Relaxed point defects in Cd8TeS15 (R3)

Each is one defect in a periodic cell, named by the atoms that it adds and removes. Nearby atoms may have rearranged, and its site needn't be the most stable one. Unless it was free, the lattice is the bulk crystal's, which may come from another functional.

One S vacancy (Cd32S59Te4, charge -5, atomic moments summing to 0.6 μB), loosely relaxed in r2SCAN+rVV10:
95
Lattice="0 10.4287 7.3332 9.0315 -5.2143 7.3332 9.0315 5.2143 -7.3332" pbc="T T T"
Te 9.055 5.194 -6.158
S 9.858 3.069 -3.361
S 6.735 5.593 -3.349
S 10.519 7.015 -3.335
S 13.485 2.49 -2.602
S 4.529 2.606 -2.602
S 9.191 10.441 -2.605
Cd 9.014 5.225 -1.884
Cd 2.3 1.319 -1.779
Cd 6.854 1.313 -1.847
Cd 15.773 1.315 -1.795
Cd 9.041 13.014 -1.829
S 11.292 4.857 -0.566
S 8.14 7.453 -0.611
S 7.64 3.435 -0.489
S 11.112 2.905 0.125
S 5.961 4.452 0.181
S 9.827 8.361 0.174
S 10.485 12.203 0.347
S 5.426 0.465 0.354
S 14.285 0.511 0.356
S 2.343 2.938 0.407
S 14.942 4.378 0.421
S 6.788 10.795 0.371
Te 4.785 7.689 1.116
Te 9.064 0.346 1.195
Te 13.315 7.623 1.17
Cd 11.287 -1.3 1.837
Cd 4.774 2.671 1.832
Cd 13.262 2.76 1.827
Cd 2.306 6.495 1.822
Cd 8.997 10.368 1.825
Cd 15.604 -1.307 1.881
Cd 0.022 2.747 1.925
Cd 7.512 6.023 1.92
Cd 10.485 6.397 1.883
Cd 4.51 10.422 1.867
Cd 13.544 10.395 1.868
Cd 6.858 -1.29 2.011
Cd 15.845 6.49 2.046
Cd 9.295 3.746 2.484
S 11.762 4.466 3.036
S 3.189 0.874 3.248
S 15.672 2.303 3.208
S 7.016 2.681 3.173
S 8.178 12.529 3.243
S 12.104 0.764 3.347
S 3.753 4.742 3.29
S 7.623 8.587 3.323
S 11.244 10.08 3.286
S 5.408 5.806 3.944
S 10.293 1.51 4.009
S 11.282 8.118 3.959
S 9.896 -2.201 4.077
S 14.538 5.752 4.081
S 2.281 8.153 4.062
S 5.971 9.643 4.053
S 15.02 9.638 4.062
S 6.709 0.131 4.157
S 8.968 5.225 4.955
Cd 2.398 3.91 5.447
Cd 15.778 4.046 5.383
Cd 13.673 7.704 5.411
Cd 4.547 -0.057 5.48
Cd 8.884 -0.106 5.534
Cd 13.502 0.065 5.486
Cd 6.857 3.919 5.489
Cd 11.185 4.017 5.516
Cd 8.992 7.689 5.534
Cd 4.573 7.825 5.494
Cd 11.2 11.628 5.473
S 4.597 2.621 6.103
S 13.462 2.682 6.058
S 9.006 10.281 6.126
S 12.711 9.833 6.9
S 11.246 -0.356 6.956
S 3.153 6.034 6.964
S 12.16 6.055 7.026
S 15.866 7.545 7.046
S 3.715 9.945 6.979
S 7.578 -1.876 7.077
S 8.163 2.061 7.102
S 6.734 7.513 7.109
S 9.889 3.019 7.741
S 6.723 5.545 7.764
S 10.483 7.025 7.766
Cd 9.06 5.195 9.092
Cd 2.448 9.04 9.22
S 9.13 0.047 9.993
S 4.582 7.746 9.995
S 13.493 7.768 9.993
S 7.691 3.498 10.667
S 11.305 4.885 10.68
S 8.234 7.231 10.685
S 9.05 5.214 13.443

One interstitial Cd atom (Cd33S60Te4, charge +2), loosely relaxed in r2SCAN+rVV10:
97
Lattice="0 10.4287 7.3332 9.0315 -5.2143 7.3332 9.0315 5.2143 -7.3332" pbc="T T T"
Te 9.081 5.221 -6.22
S 9.887 3.088 -3.346
S 6.787 5.538 -3.349
S 10.407 7.02 -3.27
S 4.514 2.603 -2.631
S 13.545 2.605 -2.591
S 9.025 10.431 -2.587
Cd 9.026 5.212 -1.858
Cd 13.561 5.15 -1.722
Cd 11.228 9.14 -1.715
S 7.675 3.398 -0.438
S 11.272 4.909 -0.373
S 8.158 7.32 -0.372
S 5.405 0.318 0.225
S 2.097 2.979 0.229
S 6.042 4.5 0.235
S 14.372 0.485 0.318
S 11.353 2.941 0.275
S 6.79 10.768 0.321
S 10.422 12.164 0.281
Cd 4.51 2.592 0.445
S 14.998 4.386 0.373
S 9.846 8.272 0.373
Te 8.993 0.031 1.109
Te 4.498 7.766 1.111
Te 13.54 7.821 1.166
Cd 13.551 2.603 1.807
Cd 9.198 2.769 1.761
Cd 9.03 10.421 1.806
Cd 11.351 14.118 1.769
Cd 17.925 2.706 1.921
Cd 11.162 6.431 1.883
Cd 6.923 6.581 1.915
S 8.987 5.19 2.671
S 12.113 0.818 3.24
S 8.204 12.561 3.239
S 15.744 2.292 3.34
Cd 4.525 2.617 3.252
S 12.7 4.7 3.297
S 7.659 8.672 3.334
S 11.266 10.107 3.296
S 2.999 0.701 3.377
S 6.94 2.239 3.382
S 3.612 4.885 3.391
S 9.872 -2.116 3.983
S 10.441 1.794 3.986
S 14.378 5.687 4.018
S 2.254 8.137 3.983
S 11.292 8.16 4.014
S 5.923 9.6 3.982
S 14.972 9.605 4.019
S 6.786 0.278 4.058
S 5.393 5.726 4.066
S 9.034 5.21 4.741
Cd 13.541 0.058 5.334
Cd 6.841 11.696 5.331
Cd 11.286 11.713 5.449
Cd 9.031 -0.01 5.477
Cd 11.31 3.901 5.452
Cd 15.792 3.934 5.508
Cd 4.516 7.823 5.477
Cd 9.06 7.811 5.503
Cd 13.547 7.818 5.482
Cd 15.792 11.705 5.507
Cd 6.824 3.954 5.617
S 9.043 10.415 6.049
S 4.524 2.6 6.092
S 13.554 2.598 6.052
S 11.27 -0.269 6.898
S 12.142 6.018 6.929
S 15.802 7.501 6.934
S 3.621 9.897 6.897
S 12.688 9.935 6.934
S 7.638 -1.808 6.961
S 8.166 2.092 6.965
S 3.13 6.028 6.966
S 6.771 7.518 6.96
S 9.838 3.134 7.609
S 6.764 5.581 7.707
S 10.45 6.981 7.653
Cd 11.059 1.352 9.098
Cd 9.027 5.213 9.139
Cd 13.571 5.317 9.127
Cd 11.368 9.045 9.13
Cd 15.695 9.088 9.131
Cd 6.893 1.236 9.217
Cd 4.509 5.359 9.219
Cd 6.754 8.951 9.249
S 9.061 -0.029 10.009
S 13.547 7.814 9.959
S 4.521 7.863 10.005
S 7.634 3.432 10.629
S 11.289 4.858 10.569
S 8.199 7.274 10.671
Cd 11.237 6.474 12.659
Cd 9.021 2.62 12.785
S 9.034 5.207 13.386

One interstitial Cd atom (Cd33S60Te4, charge -2), loosely relaxed in r2SCAN+rVV10:
97
Lattice="0 10.4287 7.3332 9.0315 -5.2143 7.3332 9.0315 5.2143 -7.3332" pbc="T T T"
Te 8.99 5.218 -6.122
S 9.821 3.082 -3.269
S 6.75 5.512 -3.281
S 10.446 6.973 -3.29
S 13.582 2.61 -2.557
S 9.042 10.429 -2.644
Cd 11.29 1.349 -1.834
S 4.454 2.654 -1.78
Cd 4.5 5.169 -1.787
Cd 9.065 5.22 -1.785
Cd 13.455 5.215 -1.838
Cd 6.695 1.2 -1.678
Cd 2.116 1.607 -1.375
S 8.195 7.376 -0.48
S 7.644 3.453 -0.325
S 11.264 4.928 -0.292
S 9.91 8.416 0.036
S 7.019 10.813 0.16
S 11.292 2.943 0.314
S 14.95 4.418 0.343
S 14.403 0.543 0.361
S 10.466 12.184 0.374
S 6.045 4.496 0.487
S 5.338 0.351 0.559
S 2.144 3.143 0.708
Te 9.055 -0.137 1.124
Te 13.372 7.727 1.174
Te 4.61 7.983 1.243
Cd 4.593 2.611 1.753
Cd 9.045 2.561 1.801
Cd 13.476 2.655 1.817
Cd 15.83 6.514 1.891
Cd 9.077 10.395 1.93
Cd 6.644 14.237 1.925
Cd 11.354 14.22 1.941
Cd 17.925 2.759 1.988
Cd 6.966 6.438 1.997
Cd 10.679 6.897 2.082
S 9.107 4.927 2.686
S 8.452 8.183 2.998
S 3.733 4.756 3.249
S 12.199 0.741 3.332
S 3.107 0.826 3.291
S 6.768 2.22 3.323
S 15.701 2.236 3.315
S 12.664 4.75 3.261
S 11.398 10.217 3.338
S 8.15 12.473 3.39
Cd 4.159 11.27 3.85
S 9.932 -2.145 4.017
S 10.458 1.642 4.008
S 2.224 8.178 4.04
S 15.081 9.716 3.967
S 6.758 0.294 4.09
S 14.377 5.624 4.061
S 5.356 5.74 4.093
S 11.552 8.323 4.16
S 5.886 9.608 4.152
S 9.025 5.047 4.745
Cd 2.343 3.945 5.331
Cd 11.297 3.722 5.366
Cd 15.815 3.853 5.415
Cd 8.886 7.807 5.42
Cd 13.776 7.952 5.431
Cd 9.021 -0.043 5.531
Cd 6.762 3.868 5.455
Cd 0.094 7.799 5.46
Cd 4.521 7.978 5.537
Cd 6.82 -3.905 5.555
S 4.529 2.596 6.105
S 9.033 10.417 6.071
S 13.544 2.535 6.156
S 11.922 6.088 6.454
S 15.975 7.562 6.834
S 3.14 6.079 6.922
S 12.757 10.025 6.865
S 7.614 -1.784 6.997
S 8.173 2.097 6.985
S 6.746 7.464 6.989
S 11.225 -0.229 7.097
S 3.591 9.957 7.143
S 10.385 6.995 7.503
S 9.879 3.086 7.635
S 6.759 5.501 7.652
Cd 13.609 5.5 8.225
Cd 8.999 5.224 8.998
Cd 4.529 5.279 9.124
Cd 11.495 9.064 9.082
Cd 11.2 1.362 9.229
Cd 6.672 8.974 9.311
S 13.554 7.716 9.354
S 8.995 0.086 9.958
S 4.51 7.773 10.044
S 7.689 3.457 10.596
S 10.996 4.904 10.725
S 8.233 7.28 10.691
S 9.101 5.242 13.478

One interstitial Cd atom (Cd33S60Te4, charge -4), loosely relaxed in r2SCAN+rVV10:
97
Lattice="0 10.4287 7.3332 9.0315 -5.2143 7.3332 9.0315 5.2143 -7.3332" pbc="T T T"
Te 9.103 5.255 -6.25
S 9.847 3.061 -3.253
S 6.791 5.52 -3.326
S 10.442 6.931 -3.347
S 8.96 10.315 -2.597
S 13.547 2.602 -2.527
Cd 4.528 5.081 -1.867
Cd 13.42 5.23 -1.862
Cd 11.247 1.288 -1.802
Cd 9.042 5.178 -1.795
S 4.395 2.589 -1.543
S 8.208 7.332 -0.493
S 7.655 3.399 -0.344
S 11.249 4.912 -0.298
S 9.912 8.397 -0.002
S 14.381 0.639 0.307
S 11.255 2.932 0.332
S 6.858 10.791 0.284
S 5.416 0.207 0.439
S 14.858 4.424 0.37
S 10.501 12.117 0.447
S 1.921 3.097 0.511
S 6.123 4.546 0.459
Te 9.161 -0.198 1.099
Te 13.38 7.722 1.196
Te 4.601 8.011 1.212
Cd 4.469 2.56 1.254
Cd 8.964 2.489 1.861
Cd 13.4 2.625 1.908
Cd 6.983 6.507 1.91
Cd 15.807 6.463 1.946
Cd 9.037 10.411 1.902
Cd 6.66 -1.386 1.975
Cd 17.867 2.78 1.998
Cd 2.272 6.497 1.97
Cd 10.66 6.901 2.036
Cd 11.348 14.192 2.023
S 9.132 4.919 2.675
S 8.434 8.221 2.987
S 3.127 0.835 3.22
S 6.64 2.236 3.228
S 3.786 4.523 3.159
S 15.691 2.261 3.338
S 12.651 4.786 3.287
S 8.174 12.533 3.319
S 12.101 0.732 3.368
S 11.428 10.169 3.367
S 9.584 -1.692 3.929
S 5.41 5.537 3.959
S 5.722 9.613 4.023
S 6.676 0.348 4.077
S 10.452 1.783 4.076
S 14.389 5.608 4.069
S 11.59 8.258 4.135
S 15.122 9.659 4.095
S 2.329 7.598 4.27
Cd 3.341 9.863 4.613
S 9.045 5.087 4.733
Cd 2.325 3.917 5.255
Cd 6.519 11.674 5.31
Cd 11.037 -3.244 5.359
Cd 6.822 3.81 5.409
Cd 11.341 3.868 5.45
Cd 9.013 7.902 5.372
Cd 15.732 3.836 5.521
Cd 0.144 7.734 5.473
Cd 13.737 7.825 5.539
Cd 6.848 -3.847 5.571
Cd 8.89 0.167 5.647
Cd 4.587 7.369 5.656
S 8.91 10.489 6.042
S 13.515 2.475 6.138
S 4.546 2.611 6.125
S 12.152 6.03 6.779
S 15.991 7.492 6.837
S 12.788 10.005 6.869
S 7.551 -1.726 7.036
S 6.832 7.421 6.97
S 11.145 -0.191 7.095
S 8.145 2.201 7.096
S 3.099 5.778 7.172
S 3.715 9.631 7.185
S 10.438 7.029 7.361
S 9.915 3.092 7.72
S 6.873 5.472 7.688
Cd 11.614 8.804 9.014
Cd 15.736 9.159 9.018
Cd 9.097 5.199 9.145
Cd 13.657 5.664 9.165
Cd 4.69 5.244 9.29
S 13.773 8.044 9.894
S 8.977 0.074 10.011
S 4.504 7.758 10.075
S 11.179 5.953 10.293
S 7.732 3.446 10.656
S 8.084 7.417 10.724
S 9.214 5.283 13.348

One interstitial Cd atom (Cd33S60Te4, charge +1, atomic moments summing to 0.6 μB), loosely relaxed in r2SCAN+rVV10:
97
Lattice="0 10.4287 7.3332 9.0315 -5.2143 7.3332 9.0315 5.2143 -7.3332" pbc="T T T"
Te 9.07 5.22 -6.229
S 9.885 3.087 -3.362
S 6.793 5.546 -3.374
S 10.393 7.006 -3.24
S 4.514 2.604 -2.634
S 13.552 2.593 -2.581
S 9.015 10.427 -2.58
Cd 9.027 5.213 -1.856
Cd 13.556 5.152 -1.708
Cd 11.235 9.139 -1.703
S 7.691 3.411 -0.468
S 8.158 7.324 -0.356
S 11.265 4.904 -0.342
S 5.437 0.277 0.127
S 2.05 2.967 0.13
S 6.062 4.554 0.134
S 14.376 0.486 0.312
S 11.327 2.935 0.303
S 6.791 10.764 0.314
S 10.431 12.188 0.305
S 14.989 4.382 0.376
S 9.848 8.283 0.375
Cd 4.517 2.593 0.529
Te 8.995 0.031 1.1
Te 4.496 7.773 1.103
Te 13.544 7.819 1.161
Cd 13.549 2.602 1.808
Cd 9.129 2.769 1.781
Cd 9.031 10.425 1.806
Cd 17.992 2.705 1.898
Cd 11.165 6.438 1.887
Cd 6.891 6.528 1.9
S 8.992 5.202 2.681
Cd 4.509 2.611 3.148
S 12.123 0.818 3.24
S 8.197 12.552 3.24
S 15.77 2.298 3.31
S 12.698 4.7 3.303
S 7.654 8.651 3.307
S 11.268 10.112 3.3
S 2.98 0.635 3.493
S 6.984 2.257 3.487
S 3.573 4.924 3.497
S 9.863 -2.116 3.962
S 10.445 1.796 3.973
S 14.378 5.684 4.024
S 2.253 8.141 3.965
S 11.29 8.164 4.019
S 5.928 9.592 3.961
S 14.976 9.604 4.022
S 6.799 0.277 4.088
S 5.387 5.741 4.094
S 9.037 5.222 4.752
Cd 13.552 0.058 5.33
Cd 6.832 11.695 5.327
Cd 9.029 -0.007 5.476
Cd 11.295 3.893 5.458
Cd 15.798 3.914 5.499
Cd 4.517 7.82 5.476
Cd 9.041 7.82 5.497
Cd 13.545 7.819 5.48
Cd 11.282 11.734 5.453
Cd 15.805 11.716 5.499
Cd 6.823 3.945 5.622
S 13.549 2.608 6.041
S 9.05 10.42 6.04
S 4.525 2.6 6.085
S 11.255 -0.264 6.864
S 12.138 6.021 6.926
S 15.804 7.497 6.926
S 3.624 9.879 6.866
S 12.689 9.94 6.929
S 7.634 -1.811 6.973
S 8.174 2.088 6.992
S 3.131 6.035 6.992
S 6.775 7.513 6.976
S 9.855 3.114 7.636
S 10.447 6.987 7.647
S 6.774 5.57 7.708
Cd 11.095 1.291 9.109
Cd 9.032 5.211 9.139
Cd 13.571 5.323 9.127
Cd 2.35 8.964 9.113
Cd 11.37 9.05 9.13
Cd 15.691 9.08 9.128
Cd 6.89 1.233 9.222
Cd 4.516 5.355 9.218
Cd 6.72 9.004 9.236
S 9.053 -0.033 10.016
S 13.545 7.816 9.956
S 4.524 7.853 10.015
S 7.637 3.428 10.633
S 11.285 4.871 10.571
S 8.184 7.29 10.644
Cd 11.236 6.482 12.661
Cd 9.04 2.61 12.787
S 9.031 5.197 13.376

One interstitial Cd atom (Cd33S60Te4, charge -3, atomic moments summing to 0.7 μB), loosely relaxed in r2SCAN+rVV10:
97
Lattice="0 10.4287 7.3332 9.0315 -5.2143 7.3332 9.0315 5.2143 -7.3332" pbc="T T T"
Te 9.126 5.243 -6.261
S 9.83 3.053 -3.254
S 6.794 5.546 -3.311
S 10.454 6.951 -3.329
S 8.97 10.292 -2.609
S 13.556 2.611 -2.536
S 4.44 2.672 -2.202
Cd 11.272 1.294 -1.798
Cd 4.53 5.188 -1.81
Cd 9.036 5.163 -1.798
Cd 13.446 5.218 -1.8
S 8.196 7.313 -0.493
S 7.6 3.348 -0.38
S 11.238 4.914 -0.296
S 9.893 8.374 0.027
S 14.395 0.616 0.324
S 11.284 2.933 0.33
S 6.835 10.782 0.305
S 5.339 0.404 0.379
S 2.174 3.039 0.431
S 6.005 4.416 0.411
S 14.922 4.407 0.382
S 10.497 12.105 0.447
Te 9.099 -0.168 1.082
Te 13.382 7.704 1.207
Te 4.611 7.972 1.206
Cd 4.546 2.536 1.726
Cd 15.768 -1.226 1.775
Cd 9.012 2.517 1.815
Cd 6.594 -1.296 1.923
Cd 13.451 2.629 1.919
Cd 18.011 2.758 1.928
Cd 6.976 6.436 1.853
Cd 2.226 6.547 1.946
Cd 9.023 10.383 1.904
Cd 15.826 6.455 1.953
Cd 11.343 14.136 2.011
Cd 10.653 6.902 2.069
S 9.1 4.922 2.669
S 8.384 8.199 2.987
S 3.756 4.584 3.225
S 3.113 0.774 3.289
S 12.118 0.751 3.344
S 6.728 2.247 3.315
S 15.759 2.272 3.303
S 12.662 4.786 3.283
S 8.165 12.519 3.306
S 11.408 10.171 3.375
S 9.59 -1.716 3.92
S 5.436 5.539 3.967
S 6.683 0.333 4.09
S 10.46 1.782 4.057
S 14.39 5.625 4.074
S 11.58 8.263 4.148
S 5.679 9.58 4.059
S 15.109 9.644 4.096
S 2.294 7.556 4.288
Cd 3.269 9.812 4.598
S 9.028 5.081 4.73
Cd 2.334 3.927 5.329
Cd 11.017 -3.288 5.367
Cd 11.327 3.888 5.433
Cd 9.009 7.88 5.362
Cd 6.575 11.607 5.354
Cd 6.807 3.839 5.497
Cd 15.751 3.846 5.493
Cd 0.097 7.707 5.486
Cd 6.842 -3.858 5.553
Cd 8.943 0.156 5.635
Cd 4.618 7.423 5.606
Cd 13.733 7.827 5.558
S 8.935 10.473 6.022
S 13.522 2.542 6.129
S 4.547 2.605 6.139
S 12.135 6.041 6.79
S 15.968 7.504 6.902
S 12.776 9.99 6.916
S 7.607 -1.744 7.022
S 6.806 7.457 6.992
S 11.244 -0.217 7.07
S 8.16 2.171 7.096
S 3.136 5.829 7.168
S 3.621 9.823 7.181
S 10.423 7.047 7.373
S 9.91 3.106 7.713
S 6.841 5.507 7.71
Cd 11.523 8.85 9.071
Cd 9.051 5.222 9.151
Cd 13.603 5.576 9.156
Cd 4.652 5.226 9.303
S 13.742 8.008 9.827
S 9.001 0.029 9.997
S 4.519 7.77 10.063
S 11.156 5.923 10.274
S 7.725 3.437 10.66
S 8.052 7.449 10.691
S 9.187 5.264 13.336

One interstitial Te atom (Cd32S60Te5, charge +2), loosely relaxed in r2SCAN+rVV10:
97
Lattice="0 10.4287 7.3332 9.0315 -5.2143 7.3332 9.0315 5.2143 -7.3332" pbc="T T T"
Te 9.144 5.287 -6.206
S 6.771 5.533 -3.354
S 9.851 3.116 -3.298
S 10.379 7.023 -3.206
S 4.513 2.563 -2.718
S 9.032 10.447 -2.561
S 13.555 2.591 -2.536
Cd 15.828 1.282 -1.787
Cd 8.974 5.238 -1.817
Cd 13.529 5.163 -1.658
Cd 11.255 9.159 -1.716
S 7.562 3.422 -0.412
S 8.132 7.341 -0.353
S 11.215 4.906 -0.33
S 5.752 -0.025 0.138
S 1.993 3.124 0.195
S 14.382 0.511 0.324
Te 4.408 2.231 0.261
S 11.291 2.937 0.313
S 5.883 4.418 0.294
S 6.834 10.8 0.307
S 10.472 12.228 0.312
S 14.995 4.389 0.399
S 9.838 8.277 0.374
Te 8.991 0.016 1.075
Te 4.506 7.8 1.109
Te 13.524 7.811 1.171
Cd 13.516 2.616 1.808
Cd 9.109 2.746 1.783
Cd 9.068 10.43 1.793
Cd 11.143 6.443 1.91
Cd 6.899 6.576 1.928
Cd 11.372 14.154 1.882
Cd 17.919 2.74 1.981
S 8.966 5.188 2.668
Cd 4.476 2.547 3.009
S 12.093 0.821 3.234
S 8.213 12.583 3.204
S 15.725 2.29 3.343
S 12.694 4.708 3.302
S 7.651 8.676 3.316
S 11.272 10.115 3.294
S 6.908 2.24 3.426
S 3.604 4.84 3.398
S 2.966 0.645 3.54
S 9.858 -2.043 3.932
S 5.904 9.599 3.942
S 10.424 1.807 3.97
S 14.375 5.686 4.026
S 2.305 8.16 4.024
S 11.284 8.172 4.027
S 15.011 9.625 4.042
S 6.754 0.277 4.094
S 5.387 5.686 4.052
S 9.012 5.205 4.739
Cd 6.859 11.714 5.245
Cd 13.527 0.014 5.31
Cd 11.296 3.891 5.446
Cd 4.569 7.795 5.449
Cd 8.989 0.03 5.472
Cd 15.784 3.941 5.51
Cd 9.017 7.806 5.498
Cd 13.555 7.824 5.462
Cd 11.291 11.735 5.459
Cd 6.803 3.908 5.59
S 13.55 2.577 6.044
S 9.06 10.428 6.013
S 4.51 2.608 6.101
S 11.249 -0.161 6.85
S 12.124 6.02 6.888
S 15.831 7.526 6.902
S 12.721 9.955 6.9
S 7.64 -1.799 6.988
S 8.165 2.089 7.002
S 3.161 6.071 6.976
S 6.766 7.462 6.992
S 3.736 10.036 7.027
S 9.859 3.105 7.624
S 10.442 6.981 7.637
S 6.772 5.511 7.694
Cd 9.041 5.185 9.094
Cd 13.598 5.371 9.065
Cd 11.39 9.076 9.06
Cd 15.728 9.116 9.093
Cd 6.885 1.262 9.244
Cd 11.112 1.338 9.15
Cd 4.536 5.337 9.231
Cd 6.78 8.891 9.386
S 13.554 7.855 9.834
S 9.063 0.005 10.034
S 4.517 7.827 10.059
S 11.319 4.85 10.539
S 7.665 3.442 10.648
S 8.233 7.234 10.691
Cd 11.214 6.557 12.498
Cd 9.064 2.637 12.803
S 9.131 5.245 13.397

One interstitial Te atom (Cd32S60Te5, charge +4), loosely relaxed in r2SCAN+rVV10:
97
Lattice="0 10.4287 7.3332 9.0315 -5.2143 7.3332 9.0315 5.2143 -7.3332" pbc="T T T"
Te 9.056 5.203 -6.093
S 6.684 5.596 -3.514
S 9.611 3.016 -3.249
S 10.642 6.573 -3.11
S 4.51 2.693 -2.59
S 9.066 10.386 -2.601
S 13.581 2.521 -2.494
S 11.772 4.934 -2.46
Cd 8.605 5.308 -1.831
S 7.592 3.406 -0.433
S 11.16 4.862 -0.364
S 8.131 7.4 -0.361
S 5.972 4.548 0.185
S 10.402 12.071 0.232
S 5.444 0.523 0.298
S 11.282 2.937 0.271
S 2.263 3.143 0.318
S 9.912 8.241 0.285
S 6.756 10.773 0.318
S 14.445 0.51 0.351
S 15.025 4.403 0.364
Te 8.994 0.047 1.071
Te 4.511 7.832 1.093
Te 13.544 7.754 1.116
Cd 4.662 2.911 1.62
Cd 13.534 2.643 1.821
Cd 8.975 2.771 1.829
Cd 8.949 10.282 1.785
Te 2.762 0.498 1.876
Cd 6.874 6.5 1.88
Cd 11.15 6.639 2.098
Cd 11.233 13.307 2.201
S 9.042 5.257 2.628
S 12.114 0.882 3.214
S 15.822 2.367 3.242
S 11.256 10.125 3.242
S 8.011 12.458 3.209
S 6.723 2.393 3.259
S 3.626 4.68 3.275
S 12.704 4.751 3.266
S 7.575 8.621 3.366
S 6.885 0.403 3.824
S 10.46 1.907 3.93
S 9.833 -2.05 3.986
S 5.339 5.629 3.969
S 14.394 5.729 3.973
S 2.267 8.196 4.047
S 5.86 9.581 4.031
S 11.292 8.245 4.121
S 15.034 9.584 4.077
S 9.049 5.251 4.702
Cd 11.263 -3.697 5.446
Cd 9.085 0.149 5.396
Cd 13.453 0.091 5.376
Cd 4.511 7.695 5.38
Cd 6.741 11.714 5.387
Cd 11.314 3.95 5.469
Cd 2.269 3.967 5.496
Cd 6.828 3.978 5.509
Cd 15.779 3.983 5.465
Cd 8.99 7.832 5.532
Cd 13.604 7.799 5.505
Cd 11.315 11.601 5.453
Cd 5.154 0.274 5.604
S 13.565 2.647 6.028
S 9.018 10.452 6.015
S 4.53 2.705 6.054
S 7.628 -1.728 6.787
S 11.237 -0.143 6.869
S 8.177 2.16 6.949
S 12.137 6.068 6.933
S 6.694 7.497 6.931
S 15.874 7.508 6.939
S 3.167 6.005 6.966
S 12.778 9.926 6.98
S 3.681 10.095 6.962
S 9.87 3.15 7.634
S 10.444 7.037 7.646
S 6.796 5.558 7.666
Cd 8.874 -2.353 8.93
Cd 9.087 5.256 9.133
Cd 6.705 8.966 9.114
Cd 15.519 8.957 9.134
Cd 11.344 9.106 9.137
Cd 6.964 1.296 9.214
Cd 11.158 1.334 9.158
Cd 4.639 5.226 9.239
Cd 13.486 5.335 9.162
S 9.093 -0.014 9.997
S 13.429 7.802 10.015
S 4.62 7.695 10.104
S 7.695 3.454 10.639
S 11.273 4.949 10.712
S 8.178 7.321 10.655
Cd 9.046 2.631 12.751
Cd 6.831 6.469 12.816
S 9.15 5.239 13.535

One interstitial Te atom (Cd32S60Te5, charge -2), loosely relaxed in r2SCAN+rVV10:
97
Lattice="0 10.4287 7.3332 9.0315 -5.2143 7.3332 9.0315 5.2143 -7.3332" pbc="T T T"
Te 8.795 5.249 -6.092
Cd 11.217 3.868 -5.406
S 7.553 5.994 -3.508
S 6.04 4.664 -3.399
S 9.76 3.099 -3.258
S 10.51 7.02 -3.241
S 13.533 2.629 -2.577
S 9.097 10.365 -2.57
Te 4.338 2.362 -2.543
Cd 11.21 1.379 -1.924
Cd 6.733 1.26 -1.682
Cd 4.355 5.111 -1.508
Cd 9.196 5.249 -1.519
S 7.626 3.441 -0.321
S 8.184 7.337 -0.291
S 11.382 4.888 -0.241
S 14.338 0.519 0.24
S 14.968 4.372 0.345
S 6.875 10.682 0.297
S 11.271 2.911 0.37
S 9.913 8.246 0.405
S 10.472 12.195 0.38
S 5.321 0.35 0.502
S 2.238 2.913 0.486
S 5.962 4.371 0.489
Te 4.531 8.018 1.138
Te 9.115 -0.135 1.162
Te 13.538 7.784 1.186
Cd 13.542 2.501 1.765
Cd 9.011 2.634 1.831
Cd 9.055 10.378 1.793
Cd 4.526 2.543 1.884
Cd 2.266 6.501 1.869
Cd 6.796 6.469 1.918
Cd 11.16 6.436 2.047
Cd 15.883 6.388 1.965
Cd 13.56 10.522 2.004
Cd 11.53 -1.403 2.071
Cd 4.453 10.721 2.36
S 8.966 5.138 2.649
S 15.891 2.636 3.243
S 3.114 0.787 3.345
S 6.766 2.238 3.328
S 12.73 4.608 3.272
S 3.682 4.688 3.327
S 7.673 8.55 3.331
S 11.244 10.06 3.317
S 12.162 0.81 3.422
S 8.187 12.38 3.354
S 9.801 -2.233 4.032
S 6.757 0.289 4.025
S 10.376 1.702 4.002
S 2.301 8.087 4.046
S 5.356 5.651 4.079
S 14.302 5.702 4.082
S 11.31 8.144 4.119
S 6.002 9.506 4.105
S 14.937 9.495 4.106
S 8.933 5.146 4.715
Cd 11.192 3.73 5.388
Cd 0.139 7.767 5.449
Cd 8.975 -0.076 5.456
Cd 4.546 -0.025 5.5
Cd 6.768 3.832 5.528
Cd 2.292 3.898 5.535
Cd 15.787 3.952 5.526
Cd 9.011 7.758 5.508
Cd 15.769 11.667 5.464
Cd 4.514 7.764 5.567
Cd 2.094 11.554 5.683
Cd 13.444 7.747 5.855
S 13.586 2.52 6.081
S 4.512 2.558 6.119
S 8.988 10.392 6.102
S 11.87 5.76 6.718
S 16.003 7.317 6.702
S 12.598 10.155 6.785
S 7.6 -1.816 6.919
S 8.12 1.994 6.995
S 3.133 5.989 7.042
S 6.736 7.434 6.985
S 11.148 -0.371 7.084
S 3.642 9.797 7.129
S 9.831 2.966 7.648
S 10.308 6.812 7.571
S 6.686 5.485 7.688
S 13.418 7.685 8.626
Cd 15.646 8.677 8.994
Cd 9.081 -2.342 9.139
Cd 8.968 5.107 9.063
Cd 6.661 8.969 9.227
S 9.118 0.093 10.038
S 4.422 7.824 10.024
S 7.616 3.402 10.648
S 8.109 7.238 10.635
S 11.142 4.808 10.673
S 8.967 5.118 13.472
